Relaxed structures from a DFT study of Ni on Al's site at the top of the slip by [001] on (110) in RuAl (Pm-3m)

They can include metastable forms and reference structures, such as a clean host or a free molecule. Learned potentials proposed many of the starting structures, and made any amorphous part.

A guest at one site (Al59NiRu60, net moment 6.1 μB), relaxed in r2SCAN with the slip held:
120
Lattice="0 8.4377 0 -8.9495 0 0 -1.4916 0 21.4073" pbc="T T T"
Al -7.459 0 1.019
Al -4.476 0 1.016
Al -1.491 0 1.016
Ru -8.948 2.109 1.043
Ru -5.967 2.11 1.043
Ru -2.983 2.11 1.042
Al -7.458 4.219 1.02
Al -4.476 4.219 1.018
Al -1.49 4.219 1.019
Ru -8.948 6.328 1.043
Ru -5.967 6.328 1.043
Ru -2.983 6.328 1.042
Ru -8.95 0 3.122
Ru -5.966 0 3.122
Ru -2.983 0 3.119
Ru -8.95 4.219 3.128
Ru -5.965 4.219 3.127
Ru -2.982 4.219 3.123
Al -7.458 2.111 3.166
Al -4.476 2.11 3.162
Al -1.491 2.11 3.162
Al -7.458 6.327 3.166
Al -4.476 6.328 3.162
Al -1.491 6.328 3.162
Al -7.457 0 5.222
Al -4.468 0 5.226
Al -1.498 0 5.224
Al -7.456 4.219 5.227
Al -4.477 4.219 5.229
Al -1.49 4.219 5.229
Ru -8.952 2.103 5.279
Ru -5.964 2.102 5.279
Ru -2.984 2.11 5.27
Ru -8.952 6.335 5.279
Ru -5.964 6.336 5.279
Ru -2.984 6.327 5.27
Ru -2.982 0 7.345
Ru -8.948 4.219 7.34
Ru -5.966 4.219 7.342
Ru -2.983 4.219 7.337
Ru -8.927 0 7.353
Ru -5.99 0 7.355
Al -7.458 2.113 7.396
Al -4.471 2.108 7.389
Al -1.496 2.108 7.388
Al -7.458 6.325 7.396
Al -4.471 6.33 7.389
Al -1.496 6.33 7.388
Ni -7.46 0 9.336
Al -4.494 0 9.314
Al -1.47 0 9.315
Al -7.458 4.219 9.318
Al -4.472 4.219 9.304
Al -1.494 4.219 9.301
Ru -8.937 2.1 9.598
Ru -5.981 2.098 9.598
Ru -2.982 2.104 9.616
Ru -8.937 6.337 9.598
Ru -5.981 6.34 9.598
Ru -2.982 6.333 9.616
Ru -7.458 0 11.744
Ru -4.486 0 11.75
Ru -4.466 4.219 11.742
Ru -1.498 4.219 11.736
Ru -1.482 0 11.751
Ru -7.459 4.219 11.762
Al -8.953 2.117 12.047
Al -5.963 2.119 12.047
Al -8.953 6.321 12.047
Al -5.963 6.319 12.047
Al -2.983 2.107 12.056
Al -2.983 6.33 12.056
Al -8.953 0 13.975
Al -5.962 0 13.975
Al -2.984 0 13.973
Ru -7.458 2.103 14.018
Ru -4.476 2.109 14.023
Ru -1.491 2.109 14.022
Al -8.951 4.219 13.961
Al -5.965 4.219 13.961
Al -2.981 4.219 13.966
Ru -7.458 6.335 14.018
Ru -4.476 6.328 14.023
Ru -1.491 6.329 14.022
Ru -7.458 0 16.092
Ru -4.474 0 16.094
Ru -1.491 0 16.093
Al -8.95 2.111 16.133
Al -5.967 2.11 16.132
Al -2.983 2.11 16.133
Ru -7.457 4.219 16.085
Ru -4.475 4.219 16.087
Ru -1.491 4.219 16.088
Al -8.95 6.327 16.133
Al -5.967 6.328 16.132
Al -2.983 6.328 16.133
Al -8.948 0 18.202
Al -5.967 0 18.202
Al -2.983 0 18.202
Ru -7.458 2.111 18.238
Ru -4.475 2.11 18.24
Ru -1.492 2.109 18.239
Al -8.95 4.219 18.198
Al -5.966 4.219 18.198
Al -2.982 4.219 18.199
Ru -7.458 6.327 18.238
Ru -4.475 6.328 18.24
Ru -1.492 6.328 18.239
Ru -7.459 0 20.32
Ru -4.476 0 20.32
Ru -1.491 0 20.32
Al -8.949 2.109 20.344
Al -5.967 2.11 20.345
Al -2.982 2.109 20.345
Ru -7.459 4.219 20.318
Ru -4.475 4.219 20.319
Ru -1.491 4.219 20.319
Al -8.949 6.328 20.344
Al -5.967 6.328 20.345
Al -2.982 6.328 20.345

A guest at one site (Al59NiRu60, net moment 4.3 μB), relaxed in r2SCAN with the slip held:
120
Lattice="0 8.4377 0 -8.9495 0 0 -1.4916 0 21.4073" pbc="T T T"
Al -4.475 0.002 1.019
Al -1.491 0.001 1.02
Ru -8.947 2.109 1.044
Ru -5.968 2.109 1.044
Ru -2.983 2.109 1.04
Al -7.459 4.221 1.026
Al -4.475 4.217 1.019
Al -1.491 4.218 1.02
Ru -8.95 6.328 1.049
Ru -2.983 6.328 1.044
Al -7.459 8.435 1.026
Ru -5.965 6.328 1.05
Ru -8.953 0.005 3.132
Ru -5.962 0.006 3.131
Ru -2.983 0 3.124
Ru -8.953 4.213 3.132
Ru -5.962 4.213 3.131
Ru -2.983 4.219 3.124
Al -7.46 2.109 3.168
Al -4.475 2.109 3.16
Al -1.491 2.109 3.161
Al -7.458 6.328 3.17
Al -4.477 6.328 3.166
Al -1.489 6.328 3.164
Al -4.474 0.007 5.227
Al -1.493 0.007 5.227
Al -7.458 4.235 5.22
Al -4.474 4.212 5.227
Al -1.493 4.212 5.227
Al -7.458 8.421 5.22
Ru -8.916 2.109 5.324
Ru -6.001 2.109 5.32
Ru -2.983 2.109 5.261
Ru -8.96 6.328 5.289
Ru -5.955 6.328 5.289
Ru -2.983 6.328 5.272
Ru -8.939 0.03 7.325
Ru -5.976 0.028 7.326
Ru -8.939 4.189 7.325
Ru -5.976 4.191 7.326
Ru -2.983 4.23 7.336
Ru -2.983 8.427 7.336
Ni -7.454 2.109 7.445
Al -4.466 2.109 7.385
Al -1.506 2.109 7.385
Al -7.459 6.328 7.387
Al -4.473 6.328 7.4
Al -1.493 6.328 7.399
Al -7.458 0.045 9.293
Al -7.458 4.174 9.293
Al -4.475 4.23 9.301
Al -1.49 4.231 9.299
Al -4.475 8.426 9.301
Al -1.49 8.425 9.299
Ru -8.994 2.109 9.588
Ru -5.924 2.109 9.596
Ru -2.982 2.109 9.612
Ru -8.925 6.328 9.607
Ru -5.993 6.328 9.607
Ru -2.981 6.328 9.61
Ru -4.476 0.005 11.743
Ru -1.492 0.005 11.741
Ru -7.456 4.236 11.741
Ru -4.476 4.214 11.743
Ru -1.492 4.214 11.741
Ru -7.456 8.42 11.741
Al -8.941 2.109 12.038
Al -5.975 2.109 12.042
Al -2.984 2.109 12.055
Al -8.959 6.328 12.055
Al -5.959 6.328 12.055
Al -2.983 6.328 12.053
Al -2.983 0.003 13.969
Ru -7.458 2.109 14.015
Ru -4.478 2.109 14.018
Ru -1.488 2.109 14.017
Al -8.949 4.22 13.965
Al -5.966 4.22 13.967
Al -2.983 4.216 13.969
Ru -7.459 6.328 14.022
Ru -4.473 6.328 14.024
Ru -1.495 6.328 14.025
Al -8.949 8.436 13.965
Al -5.966 8.437 13.967
Ru -7.457 0 16.088
Ru -4.476 0 16.09
Ru -1.49 0 16.088
Al -8.949 2.109 16.132
Al -5.966 2.109 16.132
Al -2.984 2.109 16.13
Ru -7.457 4.219 16.088
Ru -4.476 4.219 16.09
Ru -1.49 4.218 16.088
Al -8.95 6.328 16.134
Al -5.967 6.328 16.135
Al -2.983 6.328 16.139
Al -8.949 0.001 18.2
Al -5.967 0.001 18.201
Al -2.982 0 18.2
Ru -7.457 2.109 18.238
Ru -4.474 2.109 18.24
Ru -1.491 2.109 18.237
Al -8.949 4.218 18.2
Al -5.967 4.218 18.201
Al -2.982 4.219 18.2
Ru -7.459 6.328 18.241
Ru -4.477 6.328 18.243
Ru -1.491 6.328 18.242
Ru -7.459 0 20.321
Ru -4.475 0 20.32
Ru -1.491 0 20.32
Al -8.95 2.109 20.345
Al -5.967 2.109 20.345
Al -2.98 2.109 20.344
Ru -7.459 4.219 20.321
Ru -4.475 4.219 20.32
Ru -1.491 4.219 20.32
Al -8.949 6.328 20.35
Al -5.969 6.328 20.349
Al -2.981 6.328 20.348

A guest at one site (Al59NiRu60, net moment 4.7 μB), relaxed in r2SCAN with the slip held:
120
Lattice="0 8.4377 0 -8.9495 0 0 -1.4916 0 21.4073" pbc="T T T"
Al -7.459 0 1.029
Al -4.47 0 1.011
Al -1.496 0 1.015
Ru -8.952 2.102 1.05
Ru -5.963 2.102 1.05
Ru -2.983 2.111 1.045
Al -7.46 4.219 1.027
Al -4.481 4.219 1.024
Al -1.485 4.219 1.022
Ru -8.952 6.336 1.05
Ru -5.963 6.336 1.05
Ru -2.983 6.326 1.045
Ru -2.987 0 3.117
Ru -8.957 4.219 3.14
Ru -5.962 4.219 3.138
Ru -2.981 4.219 3.121
Ru -8.929 0 3.159
Ru -5.983 0 3.153
Al -7.458 2.116 3.158
Al -4.478 2.108 3.164
Al -1.489 2.105 3.164
Al -7.458 6.321 3.158
Al -4.478 6.33 3.164
Al -1.489 6.333 3.164
Ni -7.454 0 5.217
Al -4.47 0 5.23
Al -1.498 0 5.228
Al -7.458 4.219 5.224
Al -4.468 4.219 5.223
Al -1.498 4.219 5.226
Ru -8.928 2.078 5.27
Ru -5.988 2.078 5.272
Ru -2.984 2.114 5.269
Ru -2.984 6.324 5.269
Ru -8.928 6.36 5.27
Ru -5.988 6.36 5.272
Ru -8.935 0 7.309
Ru -5.98 0 7.312
Ru -2.981 0 7.343
Ru -8.954 4.219 7.321
Ru -5.96 4.219 7.319
Ru -2.983 4.219 7.337
Al -7.46 2.112 7.394
Al -4.475 2.106 7.384
Al -1.492 2.108 7.382
Al -7.46 6.326 7.394
Al -4.475 6.332 7.384
Al -1.492 6.33 7.382
Al -7.459 0 9.297
Al -4.473 0 9.306
Al -1.491 0 9.305
Al -7.456 4.219 9.291
Al -4.477 4.219 9.301
Al -1.489 4.219 9.301
Ru -8.952 2.108 9.606
Ru -5.966 2.107 9.605
Ru -2.982 2.11 9.609
Ru -8.952 6.33 9.606
Ru -5.966 6.331 9.605
Ru -2.982 6.328 9.609
Ru -7.456 0 11.742
Ru -4.475 0 11.748
Ru -1.486 0 11.747
Ru -7.457 4.219 11.733
Ru -4.473 4.219 11.746
Ru -1.498 4.219 11.746
Al -8.95 2.112 12.052
Al -5.967 2.11 12.052
Al -2.984 2.107 12.053
Al -8.95 6.326 12.052
Al -5.967 6.328 12.052
Al -2.984 6.33 12.053
Al -8.948 0 13.974
Al -5.965 0 13.974
Al -2.983 0 13.974
Ru -7.458 2.11 14.021
Ru -4.476 2.11 14.022
Ru -1.492 2.109 14.023
Al -8.95 4.219 13.969
Al -5.965 4.219 13.971
Al -2.983 4.219 13.975
Ru -7.458 6.328 14.021
Ru -4.476 6.328 14.022
Ru -1.492 6.328 14.023
Ru -7.458 0 16.092
Ru -4.474 0 16.094
Ru -1.491 0 16.092
Al -8.95 2.109 16.135
Al -5.967 2.109 16.135
Al -2.983 2.11 16.135
Ru -7.459 4.219 16.091
Ru -4.476 4.219 16.094
Ru -1.491 4.219 16.093
Al -8.95 6.328 16.135
Al -5.967 6.328 16.135
Al -2.983 6.328 16.135
Al -8.949 0 18.204
Al -5.969 0 18.202
Al -2.98 0 18.201
Ru -7.458 2.11 18.242
Ru -4.475 2.109 18.243
Ru -1.492 2.109 18.241
Al -8.949 4.219 18.203
Al -5.968 4.219 18.204
Al -2.982 4.219 18.204
Ru -7.458 6.328 18.242
Ru -4.475 6.328 18.243
Ru -1.492 6.328 18.241
Ru -7.46 0 20.322
Ru -4.474 0 20.316
Ru -1.49 0 20.322
Al -5.967 2.109 20.348
Al -2.981 2.11 20.348
Ru -7.458 4.219 20.326
Ru -4.476 4.219 20.324
Ru -1.492 4.219 20.325
Al -5.967 6.329 20.348
Al -2.981 6.328 20.348
Al -8.95 2.111 20.352
Al -8.95 6.327 20.352

A guest at one site (Al59NiRu60, net moment 4.8 μB), relaxed in r2SCAN with the slip held:
120
Lattice="0 8.4377 0 -8.9495 0 0 -1.4916 0 21.4073" pbc="T T T"
Al -4.477 0.002 1.024
Al -1.489 0.003 1.024
Ru -2.984 2.109 1.032
Al -7.458 4.224 1.017
Al -4.477 4.217 1.024
Al -1.489 4.216 1.024
Ru -2.982 6.328 1.042
Al -7.458 8.433 1.017
Ru -8.934 2.109 1.071
Ru -5.981 2.109 1.07
Ru -8.955 6.328 1.062
Ru -5.961 6.328 1.061
Ru -8.93 0.032 3.123
Ru -5.985 0.033 3.123
Ru -8.93 4.187 3.123
Ru -5.985 4.186 3.123
Ru -2.984 4.224 3.122
Ru -2.984 8.433 3.122
Ni -7.459 2.109 3.155
Al -4.468 2.109 3.158
Al -1.498 2.109 3.157
Al -7.457 6.328 3.161
Al -4.469 6.328 3.16
Al -1.498 6.328 3.162
Al -4.476 0.005 5.223
Al -1.49 0.002 5.221
Ru -8.93 2.109 5.232
Ru -5.99 2.109 5.231
Al -7.457 4.228 5.228
Al -4.476 4.214 5.223
Al -1.49 4.217 5.221
Al -7.457 8.428 5.228
Ru -2.981 2.109 5.275
Ru -8.956 6.328 5.254
Ru -5.958 6.328 5.254
Ru -2.985 6.328 5.269
Ru -8.952 0.009 7.328
Ru -5.963 0.009 7.33
Ru -8.952 4.21 7.328
Ru -5.963 4.209 7.33
Ru -2.982 4.221 7.336
Ru -2.982 8.436 7.336
Al -7.459 2.109 7.377
Al -4.471 2.109 7.392
Al -1.497 2.109 7.394
Al -7.458 6.328 7.374
Al -4.482 6.328 7.384
Al -1.487 6.328 7.382
Al -7.458 -0.001 9.297
Al -4.475 0 9.304
Al -7.458 4.219 9.297
Al -4.475 4.219 9.304
Al -1.49 4.22 9.303
Al -1.49 8.437 9.303
Ru -8.949 2.109 9.61
Ru -5.972 2.109 9.611
Ru -2.983 2.109 9.615
Ru -8.944 6.328 9.604
Ru -5.971 6.328 9.606
Ru -2.982 6.328 9.613
Ru -4.475 0 11.748
Ru -1.491 0.001 11.748
Ru -7.457 4.22 11.744
Ru -4.475 4.219 11.748
Ru -1.491 4.218 11.748
Ru -7.457 8.437 11.744
Al -8.949 2.109 12.053
Al -5.966 2.109 12.054
Al -2.984 2.109 12.057
Al -8.951 6.328 12.052
Al -5.967 6.328 12.053
Al -2.983 6.328 12.057
Al -8.949 0 13.973
Al -5.967 0 13.973
Al -2.982 0 13.974
Ru -7.459 2.109 14.022
Ru -4.476 2.109 14.025
Ru -1.49 2.109 14.023
Al -8.949 4.219 13.973
Al -5.967 4.219 13.973
Al -2.982 4.218 13.974
Ru -7.459 6.328 14.024
Ru -4.476 6.328 14.026
Ru -1.492 6.328 14.025
Ru -7.458 0 16.095
Ru -4.475 -0.001 16.095
Ru -1.491 0 16.095
Al -8.95 2.109 16.136
Al -5.969 2.109 16.133
Al -2.981 2.109 16.133
Ru -7.458 4.219 16.095
Ru -4.475 4.22 16.095
Ru -1.491 4.219 16.095
Al -8.95 6.328 16.137
Al -5.969 6.328 16.139
Al -2.982 6.328 16.139
Al -8.95 0 18.209
Al -5.966 0 18.206
Al -2.982 0 18.206
Ru -7.458 2.109 18.238
Ru -4.474 2.109 18.236
Ru -1.491 2.109 18.239
Al -8.95 4.219 18.209
Al -5.966 4.218 18.206
Al -2.982 4.219 18.206
Ru -7.459 6.328 18.247
Ru -4.476 6.328 18.245
Ru -1.491 6.328 18.247
Ru -7.455 0.006 20.328
Ru -1.495 0.006 20.329
Al -8.949 2.109 20.349
Al -5.963 2.109 20.336
Al -2.986 2.109 20.337
Ru -7.455 4.213 20.328
Ru -4.475 4.222 20.324
Ru -1.495 4.213 20.329
Ru -4.475 8.435 20.324
Al -8.95 6.328 20.356
Al -5.972 6.328 20.352
Al -2.976 6.328 20.352

A guest at one site (Al59NiRu60, net moment 4.9 μB), relaxed in r2SCAN with the slip held:
120
Lattice="0 8.4377 0 -8.9495 0 0 -1.4916 0 21.4073" pbc="T T T"
Ni -7.457 0 1.023
Al -4.469 0 1.018
Al -1.498 0 1.016
Ru -8.93 2.077 1.043
Ru -5.985 2.077 1.041
Ru -2.983 2.114 1.04
Al -7.458 4.219 1.017
Al -4.468 4.219 1.017
Al -1.5 4.219 1.018
Ru -2.983 6.324 1.04
Ru -8.93 6.36 1.043
Ru -5.985 6.36 1.041
Ru -8.935 0 3.09
Ru -5.982 0 3.091
Ru -2.982 0 3.128
Ru -8.953 4.219 3.104
Ru -5.961 4.219 3.104
Ru -2.984 4.219 3.122
Al -7.458 2.116 3.162
Al -4.477 2.106 3.153
Al -1.49 2.108 3.153
Al -7.458 6.322 3.162
Al -4.477 6.331 3.153
Al -1.49 6.33 3.153
Al -7.458 0 5.218
Al -4.467 0 5.235
Al -1.498 0 5.234
Al -7.457 4.219 5.219
Al -4.481 4.219 5.221
Al -1.486 4.219 5.22
Ru -8.954 2.103 5.26
Ru -5.963 2.102 5.26
Ru -2.983 2.113 5.263
Ru -8.954 6.335 5.26
Ru -5.963 6.336 5.26
Ru -2.983 6.325 5.263
Ru -8.947 0 7.337
Ru -5.969 0 7.337
Ru -2.983 0 7.343
Ru -8.95 4.219 7.33
Ru -5.964 4.219 7.331
Ru -2.982 4.219 7.335
Al -7.458 2.111 7.377
Al -4.475 2.108 7.384
Al -1.493 2.108 7.384
Al -7.458 6.326 7.377
Al -4.475 6.329 7.384
Al -1.493 6.329 7.384
Al -7.458 0 9.306
Al -4.478 0 9.307
Al -1.488 0 9.306
Al -7.458 4.219 9.299
Al -4.476 4.219 9.303
Al -1.489 4.219 9.302
Ru -8.949 2.11 9.612
Ru -5.968 2.11 9.614
Ru -2.983 2.11 9.613
Ru -8.949 6.327 9.612
Ru -5.968 6.327 9.614
Ru -2.983 6.328 9.613
Ru -7.455 0 11.749
Ru -4.477 0 11.75
Ru -1.488 0 11.748
Ru -7.459 4.219 11.746
Ru -4.475 4.219 11.748
Ru -1.491 4.219 11.747
Al -8.95 2.109 12.056
Al -5.967 2.11 12.058
Al -2.984 2.109 12.057
Al -8.95 6.328 12.056
Al -5.967 6.327 12.058
Al -2.984 6.328 12.057
Al -8.949 0 13.974
Al -5.967 0 13.974
Al -2.98 0 13.972
Ru -7.459 2.109 14.026
Ru -4.476 2.11 14.027
Ru -1.492 2.109 14.025
Al -8.949 4.219 13.976
Al -5.967 4.219 13.975
Al -2.981 4.219 13.976
Ru -7.459 6.328 14.026
Ru -4.476 6.328 14.027
Ru -1.492 6.328 14.025
Ru -7.459 0 16.093
Ru -4.473 0 16.09
Ru -1.49 0 16.094
Al -8.951 2.112 16.143
Al -5.967 2.109 16.139
Al -2.982 2.11 16.139
Ru -7.457 4.219 16.098
Ru -4.475 4.219 16.097
Ru -1.493 4.219 16.098
Al -8.951 6.326 16.143
Al -5.967 6.329 16.139
Al -2.982 6.328 16.139
Al -8.95 0 18.21
Al -5.963 0 18.195
Al -2.985 0 18.198
Ru -7.455 2.103 18.248
Ru -4.475 2.111 18.245
Ru -1.495 2.102 18.249
Al -8.951 4.219 18.209
Al -5.972 4.219 18.208
Al -2.976 4.219 18.207
Ru -7.455 6.335 18.248
Ru -4.475 6.327 18.245
Ru -1.495 6.335 18.249
Ru -4.477 0 20.313
Al -8.949 2.116 20.344
Al -5.969 2.107 20.349
Al -2.98 2.105 20.349
Ru -7.454 4.219 20.336
Ru -4.475 4.219 20.319
Ru -1.499 4.219 20.337
Al -8.949 6.322 20.344
Al -5.969 6.33 20.349
Al -2.98 6.332 20.349
Ru -7.476 0 20.351
Ru -1.471 0 20.355
